Relaxed structures: amorphous Si52Al34B14 oxynitride with 5% N

A learned potential made each cell by melting and quenching, and DFT then relaxed it at 0 K.

A cell of the glass, with its volume free (Al12B5N3O59Si19), relaxed in r2SCAN+rVV10:
98
Lattice="11.1258 0 0 0 11.1258 0 0 0 11.1258" pbc="T T T"
Si 1.719 6.999 0.044
Al 6.228 2.375 0.253
O 6.912 7.688 0.263
B 10.881 0.673 0.417
O 8.528 10.326 0.394
O 0.152 6.691 0.465
O 1.955 8.648 0.45
O 10.101 1.763 0.665
O 7.723 3.1 0.762
Si 9.298 3.159 0.908
O 2.65 6.14 1.031
O 4.886 2.154 1.304
O 8.984 6.537 1.305
O 0.353 0.114 1.576
Si 7.585 7.404 1.642
O 10.441 8.871 1.654
Al 1.046 9.436 1.838
Si 9.106 9.807 1.81
O 2.986 3.821 2.174
O 9.744 3.744 2.319
Al 10.696 6.993 2.273
Si 2.383 5.289 2.389
O 8.058 8.775 2.422
Si 3.95 2.558 2.522
O 0.761 5.287 2.625
B 10.735 0.469 2.788
O 6.554 6.863 2.76
O 9.482 11.048 2.823
O 1.028 7.821 2.942
O 2.893 1.409 2.976
N 1.86 10.081 3.353
Al 10.577 4.569 3.575
O 3.2 5.959 3.597
O 0.293 1.134 3.718
O 4.924 2.866 3.791
O 9.854 6.295 3.797
Si 1.878 0.552 3.88
Si 6.327 7.626 4.199
Si 1.527 8.687 4.268
O 5.994 9.222 4.279
B 3.694 6.898 4.429
O 5.037 6.832 4.784
O 5.182 0.509 5.015
O 7.697 7.43 5.031
N 2.891 7.955 5.004
O 8.142 4.851 5.092
Si 8.853 6.302 5.138
Si 5.109 2.122 5.221
O 11.012 4.174 5.155
O 0.363 8.92 5.359
O 2.158 0.665 5.462
Si 5.766 10.227 5.555
O 6.434 2.684 5.925
O 3.818 2.576 6.097
Al 6.861 4.306 6.052
O 9.645 6.478 6.52
Si 3.476 8.415 6.546
O 4.69 9.475 6.535
O 7.042 10.476 6.492
Si 2.503 1.787 6.609
Si 0.455 4.181 6.646
O 1.242 2.751 6.823
O 1.483 5.345 7.08
O 6.016 5.353 7.057
Al 0.51 9.151 7.051
O 3.855 7.043 7.28
O 2.294 9.208 7.379
O 10.362 4.187 7.779
O 8.275 8.241 7.776
Al 7.606 9.758 7.924
O 0.396 10.747 7.872
O 2.865 1.018 7.961
Si 4.963 6.109 8.008
Si 9.523 7.267 7.96
O 10.878 8.101 8.134
Al 2.148 10.69 8.448
Al 2.104 5.32 8.709
N 3.941 4.901 8.771
Al 10.367 0.411 8.935
O 8.661 10.927 8.925
O 5.732 7.026 9.039
O 10.345 2.095 9.144
Si 10.754 3.616 9.258
O 9.338 6.376 9.296
B 4.677 4.052 9.473
O 6.681 9.677 9.522
O 1.1 4.156 9.613
O 2.009 6.811 9.639
O 2.708 10.259 9.994
O 5.515 3.358 10.082
Al 5.8 8.237 10.219
Si 7.633 10.822 10.27
O 11.07 11.084 10.455
O 6.754 0.935 10.595
O 9.873 4.176 10.73
B 3.084 9.248 10.753
Al 9.768 6.01 10.882
O 4.266 8.674 10.901

A cell of the glass, with its volume free (Al12B5N3O59Si19), relaxed in r2SCAN+rVV10:
98
Lattice="10.4563 0 0 0 10.4563 0 0 0 10.4563" pbc="T T T"
Si 9.781 2.943 0.118
O 5.436 5.844 0.373
O 9.305 1.359 0.623
Si 2.301 10.359 0.767
O 9.412 3.996 1.307
O 2.439 6.962 1.256
Al 8.784 5.795 1.423
O 3.595 9.621 1.387
O 10.306 6.564 1.507
O 7.583 7.214 1.545
Si 5.226 5.024 1.71
O 3.733 4.444 1.783
O 1.336 0.536 1.92
O 6.22 3.735 1.925
O 8.011 9.884 2.132
O 5.655 8.785 2.163
Si 1.23 6.47 2.265
Al 9.075 0.774 2.402
B 4.5 9.423 2.389
B 1.281 1.77 2.501
Si 7.24 8.523 2.492
O 0.041 2.296 2.663
O 1.469 4.925 2.848
O 7.975 2.181 2.89
O 2.398 2.434 2.918
Si 2.797 4.005 3.011
Al 9.259 3.534 3.083
O 5.534 5.865 3.142
Si 6.473 2.771 3.206
O 5.291 1.676 3.294
O 8.373 5.132 3.268
O 1.205 7.411 3.559
O 4.204 9.879 3.665
O 9.913 0.188 3.806
O 7.435 7.88 3.975
Al 7.102 6.181 4.052
O 3.706 4.209 4.353
B 2.196 7.871 4.394
Si 4.755 0.687 4.453
Al 4.41 5.829 4.582
O 3.314 7.105 4.61
O 6.541 3.447 4.674
O 9.425 2.686 4.931
O 1.985 9.096 4.891
Si 9.788 1.007 5.115
O 5.999 0.329 5.433
O 3.478 1.238 5.402
O 10.308 4.961 5.566
O 5.916 6.105 5.621
O 8.642 0.404 6.024
O 0.764 0.895 6.004
Al 2.339 10.318 5.955
O 1.992 4.198 6.139
B 1.121 5.205 6.146
Si 9.463 3.778 6.233
Al 3.134 2.907 6.339
Al 6.424 3.367 6.417
Si 7.144 0.362 6.567
O 7.985 4.233 6.754
O 1.277 6.413 6.776
O 4.727 3.343 6.907
Si 5.591 6.686 7.216
O 4.976 8.182 7.156
O 6.956 1.848 7.275
O 10.096 2.782 7.326
O 2.733 9.634 7.47
Si 0.71 1.605 7.559
O 7.149 9.68 7.667
N 2.254 2.107 7.828
O 4.402 5.765 7.753
O 9.67 5.615 8.124
Si 0.379 6.703 8.118
O 6.886 6.462 8.173
O 10.364 8.277 8.198
Si 3.989 8.981 8.206
O 0.148 0.479 8.547
Al 4.678 4.268 8.536
Al 8.047 5.071 8.593
O 6.398 3.883 8.764
O 4.887 10.22 8.803
Al 7.219 2.349 9.014
Si 6.439 9.855 9.148
Si 0.087 9.463 9.285
O 8.715 3.215 9.382
O 1.365 6.546 9.398
O 3.596 7.962 9.413
Si 2.402 2.488 9.493
O 3.527 3.609 9.613
N 7.229 0.753 9.871
O 6.51 8.516 9.951
O 0.879 2.923 10.114
O 9.141 9.649 10.1
Si 2.238 7.62 10.234
B 8.509 0.377 10.332
O 8.081 5.682 10.253
Al 6.777 6.878 10.316
N 1.422 9.176 10.327
O 2.787 1.171 10.353

A cell of the glass, with its volume free (Al12B5N3O59Si19), relaxed in r2SCAN+rVV10:
98
Lattice="10.8839 0 0 0 10.8839 0 0 0 10.8839" pbc="T T T"
O 2.017 4.778 0.262
O 5.507 8.266 0.28
O 0.635 2.296 0.382
Si 0.611 3.966 0.445
O 8.049 9.067 0.385
O 0.007 8.871 0.721
Al 0.412 7.153 0.811
O 9.735 6.408 0.856
Si 6.868 8.364 1.132
O 8.926 2.517 1.303
O 1.689 10.823 1.291
Al 7.412 3.424 1.372
O 3.3 2.423 1.624
Al 1.793 1.608 1.678
O 7.333 6.95 1.782
O 0.134 4.261 1.938
Si 0.455 9.991 1.858
O 5.959 2.829 2.016
Si 8.722 6.186 2.051
O 4.651 6.496 2.131
O 1.502 6.994 2.13
O 10.01 10.851 2.157
O 8.337 4.634 2.484
Si 4.474 2.907 2.593
O 6.154 9.059 2.56
Al 9.752 3.467 2.816
O 7.363 0.227 3.164
O 4.213 4.386 3.229
B 4.582 5.65 3.163
Al 4.806 7.915 3.16
O 0.798 9.21 3.219
O 1.056 1.798 3.279
B 6.336 10.308 3.319
O 9.449 6.856 3.406
Si 1.797 7.946 3.422
O 3.288 8.549 3.505
Al 9.041 10.865 3.619
O 9.595 1.983 3.816
B 10.874 1.419 3.959
O 4.419 2.029 3.955
O 5.288 10.451 4.181
O 4.915 6.403 4.395
O 8.793 9.305 4.395
O 10.436 4.418 4.511
Al 10.672 6.206 4.714
O 7.157 7.278 4.674
Si 8.69 7.772 4.695
O 10.667 0.262 4.805
Si 4.513 0.803 4.913
N 1.324 7.164 4.865
O 3.084 0.286 5.432
Si 6.142 6.331 5.536
O 9.526 6.996 5.817
Si 0.002 3.783 5.996
N 6.653 4.792 5.978
O 0.411 2.235 6.11
O 5.331 1.322 6.297
O 1.356 4.592 6.299
Si 10.766 0.719 6.417
Si 1.982 7.462 6.404
O 3.899 3.764 6.516
O 2.734 8.882 6.62
O 3.15 6.361 6.696
O 5.724 7.218 6.812
O 5.726 9.611 6.796
Si 2.657 10.475 6.838
Al 5.558 3.334 6.889
Si 7.97 4.252 6.881
N 9.652 4.167 7.044
Si 2.807 4.805 7.006
O 9.355 0.626 7.131
O 7.389 2.704 7.072
O 1.117 10.866 7.176
B 5.452 8.405 7.398
Si 5.397 0.153 7.547
O 0.886 7.349 7.625
O 3.792 0.071 7.94
Al 8.136 1.399 8.123
O 6.604 0.581 8.492
O 7.9 4.881 8.496
O 5.53 3.783 8.616
O 2.484 4.813 8.615
O 4.938 8.446 8.664
B 0.325 7.543 8.841
Al 9.469 4.03 8.896
O 10.129 8.239 9.164
O 8.978 2.401 9.36
Si 6.508 4.729 9.437
O 6.034 6.253 9.581
Si 2.343 5.747 9.899
Si 4.988 7.406 9.899
O 1.028 6.849 9.954
O 10.61 4.428 10.071
O 9.706 0.103 10.169
O 3.544 6.761 10.17
Al 9.568 9.325 10.438
O 7.102 4.256 10.819
Al 9.751 1.648 10.863

A cell of the glass, with its volume free (Al13B5N4O59Si19), relaxed in r2SCAN+rVV10:
100
Lattice="11.5428 0 0 0 11.5428 0 0 0 11.5428" pbc="T T T"
Si 1.397 9.437 0.398
Si 11.008 2.146 0.482
O 10.023 3.452 0.474
O 8.337 8.112 0.619
Si 4.43 8.839 0.66
O 3.154 0.98 0.759
Al 4.343 2.196 0.773
O 0.655 5.557 0.846
Si 7.316 1.884 0.895
O 5.137 10.241 0.884
Al 9.562 9.333 1.015
Si 9.216 6.87 1.079
O 5.866 1.264 1.356
O 7.376 3.433 1.477
Al 6.616 5.122 1.505
O 8.584 1.323 1.722
Al 9.082 3.944 1.831
O 8.388 5.643 1.784
O 1.223 9.07 1.944
O 11.397 1.783 2.001
O 4.358 3.403 1.961
N 3.108 5.572 2.146
O 10.218 7.76 2.066
O 4.475 8.111 2.102
O 9.925 10.555 2.141
Si 1.462 5.319 2.238
Al 5.754 11.157 2.226
B 4.265 4.684 2.286
Si 8.917 0.109 2.721
N 5.38 5.543 2.769
Al 0.192 8.063 2.847
O 1.136 3.89 2.874
Si 4.155 6.737 2.86
O 7.44 10.843 2.913
Si 11.436 2.905 3.191
O 10.059 3.759 3.215
O 0.978 6.536 3.256
O 4.828 11.132 3.638
N 9.157 0.617 4.286
O 3.464 7.261 4.288
O 0.096 2.047 4.518
O 0.239 8.408 4.582
Al 8.057 10.746 4.821
Al 1.691 6.992 4.925
O 9.251 9.461 5.042
Si 10.603 0.939 5.091
O 11.421 11.052 5.121
Si 5.064 11.108 5.234
Si 10.831 9.554 5.351
O 1.625 5.337 5.52
O 4.51 1.069 5.705
O 6.625 11.005 5.665
O 2.787 3.213 5.823
Al 4.178 8.009 5.812
O 4.413 9.713 5.807
B 2.463 4.496 6.12
O 5.214 3.83 6.188
Si 4.206 2.499 6.386
O 5.102 6.627 6.406
O 2.422 7.887 6.387
O 10.215 1.552 6.535
O 11.168 9.225 6.886
Si 4.938 5.175 7.093
O 3.2 5.072 7.288
O 0.245 0.176 8.023
O 4.12 2.255 7.954
Si 2.189 8.07 7.998
Si 10.567 1.278 8.068
Si 0.192 10.124 8.091
O 1.644 9.518 8.422
O 5.447 4.997 8.595
O 1.392 6.796 8.576
O 3.669 8.012 8.704
O 9.261 0.7 8.766
O 11.163 2.639 8.773
Al 2.36 5.393 8.873
O 2.047 3.66 9.201
O 10.672 9.716 9.213
Al 3.351 2.319 9.439
Si 0.538 3.4 9.835
O 2.61 0.887 9.987
O 0.074 4.93 10.146
O 3.499 5.905 10.188
Al 5.048 4.756 10.265
Si 3.717 7.586 10.278
Al 8.967 0.502 10.435
B 10.43 9.786 10.489
O 4.386 3.089 10.701
O 7.584 1.454 10.931
O 5.126 7.926 11.009
O 9.232 10.279 10.986
O 10.446 0.937 11.195
O 0.808 2.664 11.236
B 2.464 0.447 11.263
O 6.115 5.255 11.45
B 11.287 5.512 11.36
N 2.815 8.568 11.397
O 10.114 6.2 11.451
O 11.246 9.19 11.473
O 1.563 10.96 11.511

A cell of the glass, with its volume free (Al13B6N3O62Si19), relaxed in r2SCAN+rVV10:
103
Lattice="11.1808 0 0 0 11.1808 0 0 0 11.1808" pbc="T T T"
N 8.987 2.038 0.109
O 1.613 7.25 0.628
B 2.827 9.866 0.722
O 4.142 10.215 0.82
O 8.941 10.566 0.76
Si 1.501 5.746 1.105
Si 7.914 9.368 1.053
Si 9.287 0.874 1.316
Al 4.559 5.144 1.435
O 4.363 3.291 1.631
N 1.825 9.941 1.65
O 6.585 10.03 1.744
O 10.859 0.895 1.787
B 5.306 2.312 1.827
O 6.631 2.708 1.751
O 2.832 5.184 1.943
Si 5.12 10.62 2.017
O 8.715 8.409 2.127
O 5.003 1.056 2.234
O 0.353 5.7 2.249
O 1.591 2.576 2.323
O 10.254 3.39 2.284
O 8.936 5.735 2.454
B 0.915 9.867 2.551
O 8.495 1.153 2.686
Si 0.105 2.152 2.714
Al 2.92 3.517 2.718
Si 10.278 4.89 2.801
O 5.306 5.745 2.821
Si 8.54 7.158 3.09
O 4.518 9.948 3.339
Al 7.483 2.305 3.39
O 0.062 9.716 3.513
O 7.153 7.176 3.86
O 7.709 3.839 4.159
Si 5.735 6.438 4.17
O 8.304 10.06 4.208
O 11.075 1.994 4.305
O 3.642 3.428 4.271
O 9.678 7.469 4.301
Al 9.833 9.288 4.412
O 10.45 4.842 4.461
O 4.767 7.629 4.686
O 6.872 1.234 4.835
Si 4.621 9.235 4.761
Si 7.259 10.805 5.12
Al 0.039 3.369 5.35
B 2.98 3.631 5.439
O 5.954 5.369 5.384
O 1.653 3.906 5.472
Al 9.982 6.172 5.538
O 3.224 9.518 5.526
O 5.937 9.917 5.464
Si 7.336 4.525 5.578
O 8.336 5.825 6.154
O 9.878 9.333 6.186
O 3.702 3.589 6.621
O 2.224 7.289 6.63
O 7.931 11.15 6.61
Al 7.061 1.66 6.735
N 7.548 3.393 6.793
O 10.291 3.397 6.768
Si 2.399 8.899 6.762
O 11.02 6.371 6.862
O 0.951 9.65 6.927
B 10.81 9.637 7.115
Si 9.006 3.531 7.722
Si 1.236 6.478 7.664
Al 8.352 9.816 7.762
O 5.947 1.242 7.934
Al 8.125 6.286 8.001
O 8.037 8.082 8.05
Si 3.404 4.074 8.119
O 3.186 9.221 8.087
O 1.923 5.028 8.157
O 10.12 10.021 8.301
O 9.03 4.923 8.549
O 8.879 2.145 8.622
O 4.701 4.878 8.617
O 1.063 7.325 8.995
O 7.052 10.2 8.961
O 2.84 3.037 9.201
O 6.749 6.349 9.153
Si 6.004 0.334 9.252
Al 6.777 8.25 9.493
Si 3.941 9.443 9.469
O 4.509 10.93 9.455
O 11.087 2.974 9.584
Al 1.354 3.826 9.663
O 5.056 8.345 9.663
B 10.66 10.344 9.653
Si 5.779 5.164 9.811
O 10.634 0.468 9.903
Si 9.925 1.939 9.895
O 6.667 3.906 10.253
O 11.084 9.354 10.396
Al 1.188 8.21 10.457
O 6.383 1.106 10.602
O 2.641 9.337 10.557
O 7.594 8.432 10.999
Al 7.242 2.528 11.107
O 1.304 4.754 11.074
O 4.982 5.719 11.093

A cell of the glass, with its volume free (Al12B5N3O59Si19), relaxed in r2SCAN+rVV10:
98
Lattice="11.0287 0 0 0 11.0287 0 0 0 11.0287" pbc="T T T"
Si 3.732 9.128 0.051
N 3.097 10.689 0.193
O 5.433 4.437 0.315
O 3.008 5.56 0.3
O 5.628 0.674 0.465
Si 1.909 6.945 0.488
O 5.306 9.184 0.509
O 9.5 0.594 0.555
Si 6.475 10.313 0.602
Si 4.025 1.002 0.682
O 7.697 7.317 0.802
O 9.687 9.05 0.939
O 3.02 8.039 1.01
B 5.693 4.814 1.603
Si 9.244 10.453 1.649
N 1.1 6.159 1.695
O 9.633 5.902 1.823
N 7.538 10.47 1.934
O 6.97 5.087 1.983
Si 8.076 6.282 2.022
Al 2.548 5.014 2.083
O 3.571 1.331 2.181
O 2.043 3.382 2.244
O 4.566 4.912 2.424
B 10.906 5.951 2.398
O 10.075 10.568 3.042
Si 2.585 2.19 3.15
O 7.834 6.981 3.445
O 5.695 0.707 3.542
Si 6.895 10.719 3.528
O 11.008 5.698 3.747
O 2.692 5.352 3.927
O 1.479 1.439 4.014
O 6.545 9.224 4.034
Al 4.285 4.484 4.129
O 3.72 2.765 4.273
O 6.039 3.57 4.319
O 8.098 0.231 4.516
Si 9.447 10.366 4.545
Al 5.338 1.969 4.632
Si 7.608 8.106 4.566
Si 1.301 5.881 4.693
O 9.057 8.819 4.812
O 2.168 9.977 4.949
O 1.479 7.458 5.023
O 4.052 8.036 5.043
Al 1.222 0.32 5.279
B 6.397 4.492 5.284
O 5.232 5.38 5.361
Si 2.59 8.543 5.494
O 10.51 10.86 5.673
Al 5.229 7.082 5.827
O 6.91 7.499 5.863
O 7.478 4.579 5.992
O 1.078 5.003 5.989
O 5.685 1.604 6.234
O 1.18 0.724 7.026
O 2.677 8.673 7.157
Al 0.156 5.43 7.378
O 9.516 6.164 7.366
Al 8.143 5.065 7.523
O 4.726 7.185 7.511
O 4.641 10.612 7.531
Si 5.685 0.822 7.622
Al 10.546 10.7 7.6
O 9.076 9.488 7.66
O 0.662 7.016 7.882
B 2.03 1.075 8.041
Al 4.291 8.994 7.953
O 7.096 0.258 8.141
O 2.694 2.256 8.107
Al 10.077 7.885 8.127
O 8.595 3.553 8.331
O 0.157 3.918 8.271
O 0.299 9.376 8.434
O 6.945 5.884 8.453
Al 7.593 9.719 8.576
O 5.224 1.93 8.737
Si 5.871 6.983 8.692
Al 1.672 8.264 8.657
O 6.224 8.59 8.664
O 10.214 1.171 8.839
Si 9.993 3.071 8.877
O 2.145 0.175 9.061
Si 3.877 2.655 9.168
O 3.967 4.28 9.17
O 3.432 8.741 9.495
O 9.133 7.764 9.62
O 4.994 6.62 10.011
O 1.25 7.522 10.224
B 2.032 0.199 10.411
Si 4.35 5.209 10.429
Si 10.493 1.291 10.549
O 10.206 2.881 10.5
O 7.629 9.713 10.493
O 3.563 2.214 10.711
O 0.928 0.779 10.975
Si 8.616 8.335 10.982
